Relaxed structures from a DFT study of randomly placed Si atoms on Ti sites in TiSi (Pnma); 3.1 per 100 lattice sites, or 6% of the Ti sites

They can include metastable forms, forms that only their symmetry keeps from distorting, and reference structures, such as a clean host or a free molecule. Many lattices were held, and may come from another functional. Learned potentials proposed many of the starting structures, and made any amorphous part.

A periodic cell (102 Si and 90 Ti atoms), relaxed in PBEsol with the lattice free:
192
Lattice="-12.8829 -0.0027 0.0127 -0.0029 -14.5426 0.0114 -0.0142 -0.0118 14.9272" pbc="T T T"
Si -12.036 -6.308 0.249
Si -5.346 -13.039 0.42
Ti -11.774 -13.639 0.625
Ti -11.749 -2.7 0.643
Ti -11.734 -10.057 0.669
Ti -5.302 -10.019 0.673
Ti -5.318 -6.363 0.684
Ti -5.306 -2.808 0.711
Si -3.644 -0.875 0.677
Si -9.945 -11.837 0.779
Si -3.361 -11.735 0.76
Si -3.509 -8.171 0.767
Si -10.039 -8.142 0.779
Si -10.011 -4.582 0.78
Si -3.481 -4.576 0.763
Si -9.956 -0.919 0.757
Si -0.325 -11.78 1.723
Si -0.136 -8.143 1.738
Si -0.199 -4.571 1.742
Si -0.299 -0.956 1.696
Si -6.651 -0.879 1.735
Ti -2.066 -13.693 1.778
Si -6.812 -11.812 1.844
Si -6.723 -8.194 1.803
Si -6.742 -4.557 1.819
Ti -2.067 -2.738 1.795
Ti -8.573 -13.679 1.919
Ti -8.549 -9.987 1.896
Ti -2.032 -9.903 1.872
Ti -8.504 -6.376 1.885
Ti -2.075 -6.382 1.877
Ti -8.524 -2.722 1.895
Si -12.678 -13.641 3.014
Ti -4.376 -11.85 3.074
Ti -4.334 -0.944 3.107
Ti -10.824 -11.86 3.192
Si -12.583 -10.018 3.242
Ti -10.768 -8.227 3.205
Ti -4.345 -8.18 3.171
Ti -4.353 -4.567 3.164
Ti -10.78 -4.523 3.192
Si -12.596 -2.727 3.22
Ti -10.823 -0.895 3.178
Si -6.162 -13.676 3.284
Si -6.149 -10.005 3.256
Si -12.554 -6.377 3.28
Si -6.155 -6.376 3.263
Si -6.163 -2.728 3.256
Si -2.922 -13.607 4.164
Si -2.944 -10.039 4.247
Si -2.899 -2.758 4.191
Si -9.362 -13.653 4.314
Ti -1.097 -11.843 4.334
Si -9.377 -10.037 4.323
Ti -1.126 -8.214 4.294
Si -9.365 -6.371 4.278
Si -2.916 -6.374 4.262
Ti -1.115 -4.55 4.283
Si -9.382 -2.721 4.315
Ti -1.086 -0.881 4.302
Ti -7.566 -11.841 4.392
Ti -7.568 -8.191 4.371
Ti -7.557 -4.556 4.393
Ti -7.577 -0.932 4.393
Si -12.027 -13.632 5.201
Si -3.412 -0.902 5.485
Ti -11.742 -2.821 5.646
Ti -5.276 -13.687 5.682
Si -3.516 -11.85 5.688
Ti -5.291 -10.009 5.652
Ti -11.735 -9.94 5.663
Si -9.917 -8.182 5.748
Si -3.406 -8.202 5.745
Ti -11.713 -6.372 5.661
Ti -5.29 -6.366 5.668
Si -9.918 -4.563 5.743
Ti -5.232 -2.72 5.668
Si -10.028 -11.865 5.768
Si -3.383 -4.554 5.752
Si -10.042 -0.894 5.759
Si -0.169 -11.85 6.716
Si -0.395 -8.138 6.729
Si -0.407 -4.609 6.719
Si -0.134 -0.884 6.684
Ti -2.082 -13.656 6.788
Si -6.71 -11.847 6.794
Ti -2.065 -10.1 6.815
Si -6.72 -8.192 6.763
Si -6.693 -4.531 6.802
Ti -2.054 -2.624 6.775
Si -6.724 -0.938 6.781
Ti -8.505 -13.656 6.876
Ti -8.523 -10.013 6.862
Ti -8.513 -6.366 6.858
Ti -8.518 -2.74 6.868
Si -2.432 -6.401 7.237
Si -3.973 -0.886 7.704
Ti -4.365 -11.75 8.116
Ti -10.807 -8.192 8.134
Ti -4.353 -8.174 8.131
Ti -4.348 -4.661 8.135
Ti -10.808 -4.551 8.124
Si -12.584 -13.642 8.228
Ti -10.803 -11.792 8.178
Si -12.635 -9.977 8.191
Si -6.178 -9.996 8.22
Si -12.599 -6.371 8.195
Si -6.195 -6.385 8.233
Si -12.648 -2.774 8.172
Ti -10.806 -0.962 8.172
Si -6.064 -13.69 8.251
Si -6.031 -2.699 8.253
Si -3.002 -13.587 9.157
Si -2.936 -9.998 9.237
Si -3.023 -2.773 9.15
Si -9.391 -13.645 9.253
Ti -7.581 -11.829 9.347
Ti -1.145 -11.821 9.302
Si -9.384 -10.004 9.27
Ti -7.596 -8.192 9.347
Ti -1.197 -8.149 9.273
Si -9.385 -6.367 9.256
Ti -1.219 -4.599 9.259
Si -9.384 -2.754 9.264
Ti -7.615 -0.93 9.33
Ti -1.152 -0.911 9.255
Si -3.042 -6.389 9.449
Ti -7.575 -4.549 9.356
Si -3.518 -0.899 10.454
Ti -11.769 -13.643 10.615
Ti -11.763 -10.023 10.604
Ti -5.343 -10.028 10.626
Ti -11.788 -6.368 10.573
Ti -11.78 -2.736 10.585
Ti -5.301 -13.633 10.681
Si -9.954 -11.834 10.721
Si -3.514 -11.809 10.707
Si -9.979 -8.186 10.72
Si -3.562 -8.239 10.745
Ti -5.348 -6.365 10.655
Si -9.98 -4.556 10.718
Ti -5.293 -2.722 10.698
Si -9.963 -0.923 10.709
Si -3.535 -4.527 10.759
Si -0.311 -11.829 11.711
Si -6.763 -8.193 11.749
Si -0.322 -8.225 11.664
Si -0.369 -4.513 11.655
Si -6.774 -0.936 11.703
Si -0.293 -0.919 11.68
Ti -2.125 -13.675 11.779
Ti -8.542 -13.649 11.844
Si -6.745 -11.834 11.772
Ti -8.562 -10.007 11.846
Ti -2.102 -10.014 11.815
Ti -8.558 -6.368 11.84
Ti -2.141 -6.397 11.835
Si -6.742 -4.533 11.788
Ti -8.56 -2.746 11.849
Ti -2.15 -2.662 11.794
Si -4.015 -0.935 12.739
Si -12.691 -6.366 12.978
Ti -10.815 -11.833 13.119
Ti -4.376 -11.737 13.133
Ti -10.847 -8.166 13.14
Ti -4.395 -8.194 13.135
Ti -10.857 -4.579 13.133
Ti -4.399 -4.615 13.148
Ti -10.818 -0.936 13.106
Si -12.63 -13.653 13.161
Si -6.111 -13.709 13.156
Si -12.613 -10.01 13.189
Si -6.209 -9.993 13.204
Si -6.208 -6.385 13.216
Si -12.64 -2.745 13.165
Si -6.097 -2.689 13.234
Si -9.401 -13.654 14.245
Si -3.023 -13.645 14.155
Si -2.907 -9.951 14.22
Si -9.387 -6.376 14.242
Si -2.96 -6.389 14.241
Si -3.02 -2.756 14.205
Ti -1.164 -0.927 14.243
Ti -7.587 -11.841 14.33
Ti -1.17 -11.835 14.257
Si -9.41 -10.005 14.267
Ti -7.608 -8.2 14.335
Ti -1.106 -8.141 14.298
Ti -7.605 -4.557 14.333
Ti -1.143 -4.588 14.281
Si -9.409 -2.76 14.252
Ti -7.631 -0.924 14.31

A periodic cell (102 Si and 90 Ti atoms), relaxed in PBEsol with the lattice free:
192
Lattice="-12.861 0.0009 0.0318 0.0247 -10.9161 -9.9832 -0.0232 -10.9106 9.9772" pbc="T T T"
Si -0.164 -11.844 -8.251
Si -6.676 -11.824 -8.171
Ti -8.489 -10.019 -8.095
Ti -2.052 -10.024 -8.101
Ti -10.758 -11.775 -6.788
Ti -4.306 -11.83 -6.834
Ti -10.77 -8.191 -6.812
Ti -4.345 -8.173 -6.801
Si -12.509 -13.652 -6.702
Si -6.107 -13.645 -6.731
Si -12.578 -9.988 -6.72
Si -6.115 -10.003 -6.713
Si -2.88 -13.686 -5.754
Si -9.321 -13.602 -5.768
Ti -1.086 -11.84 -5.651
Si -9.339 -9.997 -5.686
Si -2.893 -9.969 -5.73
Si -9.355 -6.391 -5.676
Si -2.937 -6.36 -5.702
Ti -7.516 -15.461 -5.626
Ti -1.096 -15.472 -5.628
Ti -7.529 -11.815 -5.607
Ti -7.541 -8.187 -5.594
Ti -1.122 -8.165 -5.617
Si -9.827 -15.449 -4.441
Si -3.396 -11.834 -4.436
Si -3.496 -15.46 -4.252
Ti -11.684 -13.667 -4.281
Ti -5.253 -13.617 -4.309
Ti -11.727 -10.008 -4.31
Ti -5.249 -10.042 -4.289
Ti -11.725 -6.386 -4.31
Ti -5.308 -6.378 -4.325
Si -9.907 -11.826 -4.243
Si -9.921 -8.196 -4.224
Si -3.495 -8.187 -4.233
Si -0.293 -4.599 -3.261
Si -6.672 -15.457 -3.19
Si -0.29 -15.435 -3.209
Si -6.728 -11.843 -3.206
Si -0.259 -11.841 -3.205
Si -6.687 -8.202 -3.173
Si -0.297 -8.191 -3.208
Si -6.713 -4.536 -3.214
Ti -8.522 -17.251 -3.113
Ti -2.061 -17.23 -3.13
Ti -8.518 -13.685 -3.14
Ti -2.104 -13.618 -3.12
Ti -8.486 -10.003 -3.128
Ti -2.098 -10.034 -3.126
Ti -8.512 -6.37 -3.101
Ti -2.098 -6.364 -3.13
Si -10.507 -15.537 -2.262
Si -4.049 -11.813 -2.235
Si -12.686 -2.693 -1.961
Ti -10.765 -11.754 -1.856
Ti -10.78 -19.161 -1.819
Ti -4.315 -19.113 -1.831
Si -6.152 -17.3 -1.753
Ti -4.342 -15.528 -1.83
Ti -10.78 -8.176 -1.821
Ti -4.343 -8.114 -1.816
Si -6.157 -6.346 -1.752
Ti -4.332 -4.567 -1.841
Ti -10.815 -4.508 -1.803
Si -12.517 -17.252 -1.721
Si -12.486 -13.666 -1.707
Si -6.057 -13.623 -1.743
Si -12.59 -9.998 -1.725
Si -6.052 -10.046 -1.734
Si -12.582 -6.368 -1.712
Si -6.107 -2.748 -1.714
Si -9.477 -13.723 -0.8
Si -9.353 -20.948 -0.673
Ti -1.16 -19.127 -0.659
Si -9.451 -17.267 -0.721
Si -2.913 -17.292 -0.71
Si -3.036 -13.624 -0.742
Ti -7.589 -11.853 -0.674
Si -9.32 -9.954 -0.748
Si -3.025 -10.012 -0.738
Si -2.891 -6.351 -0.702
Si -9.382 -6.349 -0.686
Si -9.331 -2.723 -0.719
Si -2.943 -2.729 -0.735
Ti -1.15 -0.907 -0.661
Ti -7.579 -19.079 -0.615
Ti -7.56 -15.476 -0.629
Ti -1.172 -15.44 -0.636
Ti -1.143 -11.824 -0.648
Ti -7.547 -8.162 -0.628
Ti -1.14 -8.203 -0.623
Ti -7.56 -4.546 -0.619
Ti -1.1 -4.508 -0.647
Ti -7.533 -0.914 -0.574
Si -2.99 -20.913 -0.517
Si -12.022 -2.718 0.235
Si -9.841 -11.822 0.536
Ti -11.727 -20.852 0.682
Ti -5.3 -20.91 0.701
Ti -11.743 -17.312 0.706
Ti -5.321 -17.265 0.662
Si -3.499 -15.468 0.736
Ti -5.326 -13.681 0.694
Ti -11.709 -13.573 0.728
Ti -11.698 -10.037 0.694
Ti -5.313 -9.969 0.693
Ti -11.722 -6.437 0.695
Ti -5.291 -6.365 0.657
Si -10.014 -4.503 0.747
Si -3.478 -4.548 0.736
Ti -5.294 -2.745 0.685
Si -9.908 -19.104 0.755
Si -3.515 -19.06 0.795
Si -9.976 -15.47 0.785
Si -3.542 -11.822 0.753
Si -9.913 -8.195 0.761
Si -3.483 -8.167 0.751
Si -10.024 -0.959 0.776
Si -3.5 -0.951 0.776
Si -6.737 -11.83 1.725
Si -0.175 -4.536 1.739
Si -6.732 -19.097 1.8
Si -0.319 -19.089 1.771
Si -6.746 -15.462 1.796
Si -0.281 -15.439 1.765
Ti -8.569 -13.65 1.829
Si -0.326 -11.813 1.752
Si -6.728 -8.176 1.792
Si -0.283 -8.219 1.804
Ti -8.509 -6.362 1.85
Si -6.707 -4.555 1.787
Ti -8.471 -2.73 1.849
Ti -2.055 -2.745 1.842
Ti -8.535 -17.271 1.877
Ti -2.096 -17.262 1.875
Ti -2.104 -13.633 1.86
Ti -8.546 -10.027 1.868
Ti -2.106 -10.011 1.86
Ti -2.056 -6.349 1.873
Si -10.5 -11.851 2.725
Ti -4.393 -15.452 3.132
Ti -4.363 -11.823 3.145
Ti -4.338 -4.554 3.141
Si -6.17 -17.277 3.242
Ti -10.799 -15.523 3.194
Si -12.504 -13.606 3.247
Si -6.216 -10.015 3.239
Ti -4.362 -8.195 3.154
Ti -10.789 -8.138 3.177
Si -6.141 -6.37 3.24
Ti -10.755 -4.578 3.158
Si -12.608 -17.276 3.257
Si -6.281 -13.609 3.268
Si -12.489 -10.057 3.28
Si -12.588 -6.371 3.273
Si -2.944 -10.002 4.248
Ti -1.17 -15.444 4.323
Si -9.4 -13.611 4.269
Si -2.989 -13.649 4.261
Ti -1.184 -11.857 4.287
Si -9.428 -10.044 4.274
Ti -1.136 -8.179 4.341
Si -9.335 -6.39 4.252
Si -2.939 -6.365 4.279
Ti -7.607 -15.497 4.364
Ti -7.575 -8.174 4.364
Si -7.403 -11.702 4.708
Ti -5.347 -13.583 5.641
Ti -5.37 -10.023 5.639
Si -9.94 -15.462 5.746
Si -3.566 -15.463 5.704
Ti -11.768 -13.678 5.657
Si -3.436 -11.785 5.748
Ti -11.723 -9.956 5.698
Si -9.915 -8.173 5.745
Si -3.45 -8.202 5.747
Ti -5.3 -6.381 5.657
Ti -11.696 -6.327 5.706
Si -10.021 -11.833 5.823
Si -0.462 -11.72 6.684
Ti -2.133 -13.703 6.807
Si -6.748 -8.181 6.78
Si -0.351 -8.187 6.778
Ti -8.519 -13.616 6.856
Si -6.692 -11.814 6.938
Ti -8.531 -10.024 6.87
Si -2.379 -9.925 7.261
Ti -10.847 -11.849 8.212
Ti -4.332 -11.768 8.15
Si -12.6 -10.013 8.261
Si -6.172 -9.964 8.279

A periodic cell (102 Si and 90 Ti atoms), relaxed in PBEsol with the lattice free:
192
Lattice="6.4316 -10.8782 -0.0427 12.8849 7.2652 -0.0776 -0.0902 0.004 14.9694" pbc="T T T"
Ti 13.997 -2.713 0.535
Ti 7.579 -10 0.618
Ti 7.559 -6.331 0.608
Ti 14.007 -6.337 0.554
Si 9.39 -4.542 0.648
Si 15.805 -4.515 0.63
Ti 7.589 -2.75 0.631
Si 9.345 -0.89 0.637
Si 15.799 -0.91 0.603
Ti 14.026 0.941 0.552
Ti 7.577 0.952 0.647
Ti 14.018 4.542 0.579
Si 9.343 -8.144 0.687
Si 3.027 -4.522 0.747
Si 9.39 2.745 0.673
Si 3.027 -0.93 0.768
Si 6.18 -8.177 1.736
Si 6.043 -4.487 1.725
Si 12.59 -4.528 1.674
Ti 10.81 -2.691 1.694
Ti 17.239 -2.705 1.727
Si 6.074 -0.931 1.715
Si 12.61 -0.88 1.658
Ti 10.796 0.909 1.747
Si 6.167 2.732 1.739
Si 12.593 2.739 1.693
Si 12.606 6.351 1.705
Ti 4.36 -6.417 1.797
Ti 10.796 -6.352 1.773
Ti 4.346 0.968 1.84
Ti 10.787 4.558 1.806
Si 4.057 -2.707 2.288
Ti 8.519 -4.531 3.014
Ti 14.958 -4.533 3.036
Ti 8.531 -0.876 3.018
Ti 14.985 -0.894 3.001
Ti 14.985 2.772 3.049
Ti 8.512 -8.176 3.107
Si 13.159 -6.34 3.14
Si 13.172 -2.704 3.122
Si 13.19 0.934 3.136
Ti 8.523 2.735 3.078
Si 6.727 -9.991 3.201
Si 6.705 -6.32 3.178
Si 6.755 -2.709 3.209
Ti 2.102 -0.935 3.153
Si 6.706 0.895 3.207
Si 13.152 4.544 3.165
Si 9.989 -2.702 4.046
Si 16.392 -2.748 4.114
Si 9.959 0.96 4.141
Si 16.402 0.963 4.11
Si 9.932 -6.371 4.154
Ti 11.756 -4.535 4.246
Ti 11.772 -0.877 4.237
Si 3.513 0.899 4.244
Si 9.929 4.542 4.217
Ti 5.316 -8.157 4.303
Ti 5.261 -4.47 4.31
Ti 5.252 -0.971 4.264
Ti 5.306 2.737 4.299
Ti 11.752 2.736 4.292
Ti 11.746 6.349 4.288
Si 3.383 -2.722 4.481
Si 9.413 -4.489 5.407
Si 9.44 -0.908 5.422
Si 15.871 -0.89 5.412
Ti 7.544 -9.971 5.616
Ti 7.593 -6.314 5.617
Ti 13.962 -6.344 5.565
Si 15.776 -4.523 5.632
Ti 7.589 -2.697 5.631
Ti 14.015 -2.682 5.558
Ti 7.609 0.863 5.623
Ti 14.003 0.874 5.575
Ti 13.968 4.556 5.601
Si 9.454 -8.175 5.712
Si 9.34 2.725 5.666
Si 2.858 -4.584 5.767
Si 2.998 -0.845 5.821
Si 6.147 -8.139 6.738
Si 6.108 -4.532 6.741
Si 12.577 -4.495 6.688
Ti 10.727 -2.724 6.721
Ti 17.162 -2.671 6.736
Si 12.546 -0.914 6.668
Si 5.924 -0.802 6.722
Ti 10.752 0.892 6.745
Si 12.562 2.712 6.72
Si 12.535 6.373 6.702
Ti 4.294 -6.377 6.829
Ti 10.705 -6.225 6.766
Si 6.033 2.647 6.753
Ti 10.741 4.539 6.797
Ti 4.304 -2.788 6.888
Si 4.092 0.97 7.352
Si 8.702 -4.476 7.58
Si 8.804 -0.965 7.614
Si 15.254 -0.869 7.617
Ti 14.888 -4.599 8.046
Ti 8.483 -8.252 8.101
Si 13.021 -6.355 8.117
Si 13.184 -2.671 8.141
Ti 8.454 2.834 8.066
Ti 14.893 2.803 8.083
Si 6.618 -9.969 8.196
Si 6.761 -6.314 8.2
Si 6.787 -2.658 8.194
Ti 2.021 -0.879 8.173
Si 6.917 0.779 8.214
Si 13.194 0.865 8.151
Si 13.078 4.567 8.163
Si 9.707 -2.799 9.098
Si 16.201 -2.69 9.118
Si 16.229 0.919 9.137
Si 9.799 0.975 9.1
Si 9.751 -6.307 9.156
Ti 11.658 -4.524 9.249
Ti 11.615 -0.902 9.203
Si 9.903 4.546 9.222
Ti 5.218 -8.148 9.298
Ti 5.204 -4.544 9.318
Si 3.443 -2.7 9.278
Ti 5.172 -0.845 9.306
Ti 5.19 2.689 9.293
Ti 11.675 2.724 9.269
Ti 11.656 6.383 9.285
Si 3.35 0.893 9.495
Si 9.319 -0.892 10.383
Ti 13.907 -6.335 10.528
Ti 7.457 -9.961 10.619
Ti 7.471 -6.356 10.628
Si 15.732 -4.529 10.618
Ti 13.909 -2.748 10.561
Si 15.699 -0.895 10.617
Ti 13.924 0.957 10.572
Ti 13.914 4.525 10.565
Si 9.281 -8.122 10.714
Si 2.863 -4.518 10.716
Si 9.281 -4.543 10.695
Ti 7.526 -2.685 10.677
Ti 7.536 0.911 10.661
Si 9.303 2.75 10.67
Si 2.813 -0.946 10.793
Si 12.507 -0.891 11.624
Si 6.041 -8.159 11.719
Si 6.073 -4.514 11.729
Si 12.469 -4.519 11.661
Ti 10.67 -2.669 11.738
Ti 17.132 -2.702 11.718
Si 6.056 -0.894 11.71
Ti 10.678 0.887 11.745
Si 6.071 2.71 11.732
Si 12.484 2.726 11.69
Si 12.509 6.355 11.697
Ti 4.25 -6.354 11.803
Ti 10.698 -6.34 11.776
Ti 4.27 -2.719 11.848
Ti 10.706 4.554 11.794
Ti 4.258 0.903 11.89
Si 8.801 -0.893 12.615
Ti 14.861 -4.522 13.022
Ti 14.871 -0.909 13.016
Ti 14.875 2.739 13.042
Ti 8.411 -8.146 13.094
Si 13.037 -6.319 13.123
Ti 8.422 -4.598 13.085
Si 13.045 -2.703 13.106
Si 13.065 0.91 13.122
Ti 8.429 2.809 13.08
Si 13.07 4.535 13.15
Si 6.619 -9.969 13.182
Si 6.599 -6.356 13.173
Si 6.715 -2.68 13.207
Ti 1.984 -0.915 13.174
Si 6.735 0.882 13.201
Si 9.75 -2.7 14.124
Si 16.289 -2.716 14.126
Si 9.757 0.922 14.134
Si 16.275 0.91 14.132
Si 9.863 -6.357 14.186
Ti 11.631 -4.504 14.243
Si 3.434 -2.724 14.231
Ti 11.639 -0.89 14.229
Si 9.869 4.562 14.197
Ti 5.202 -8.162 14.307
Ti 5.205 -4.564 14.267
Ti 5.196 -0.868 14.286
Si 3.391 0.923 14.262
Ti 5.218 2.718 14.304
Ti 11.645 2.718 14.26
Ti 11.669 6.359 14.273
